Relaxed structures: Ru2CoAl3

In Ru2CoAl3, every Ru atom was replaced by Ni or Rh. Each began in the structure of Ru2CoAl3, and the atoms and the lattice relaxed within its symmetry.

Ru2CoAl3 (Cmmm), relaxed in r2SCAN (VASP):
{"group": "Cmmm", "cell": {"a": 4.138, "b": 12.412, "c": 2.964}, "sites": [["Al", "2c", 0, 0.5, 0.5], ["Al", "4j", 0, 0.1642, 0.5], ["Co", "2a", 0, 0, 0], ["Ru", "4i", 0, 0.3365, 0]]}

Ru2CoAl3 (Cmmm), relaxed in PBEsol (GPAW):
{"group": "Cmmm", "cell": {"a": 4.143, "b": 12.416, "c": 2.961}, "sites": [["Al", "2c", 0, 0.5, 0.5], ["Al", "4j", 0, 0.1638, 0.5], ["Co", "2a", 0, 0, 0], ["Ru", "4i", 0, 0.3357, 0]]}

Ni2CoAl3 (Cmmm), relaxed in r2SCAN (VASP):
{"group": "Cmmm", "cell": {"a": 4.049, "b": 12.155, "c": 2.82}, "sites": [["Al", "2c", 0, 0.5, 0.5], ["Al", "4j", 0, 0.1651, 0.5], ["Co", "2a", 0, 0, 0], ["Ni", "4i", 0, 0.3331, 0]]}

Ni2CoAl3 (Cmmm), held on the lattice of Ru2CoAl3, spin-polarized, relaxed in r2SCAN (VASP):
{"group": "Cmmm", "cell": {"a": 4.138, "b": 12.412, "c": 2.964}, "sites": [["Al", "2c", 0, 0.5, 0.5], ["Al", "4j", 0, 0.1648, 0.5], ["Co", "2a", 0, 0, 0], ["Ni", "4i", 0, 0.3307, 0]]}

Ni2CoAl3 (Cmmm), held on the lattice of Ru2CoAl3, spin-polarized, relaxed in PBEsol (GPAW):
{"group": "Cmmm", "cell": {"a": 4.143, "b": 12.416, "c": 2.961}, "sites": [["Al", "2c", 0, 0.5, 0.5], ["Al", "4j", 0, 0.1644, 0.5], ["Co", "2a", 0, 0, 0], ["Ni", "4i", 0, 0.3321, 0]]}
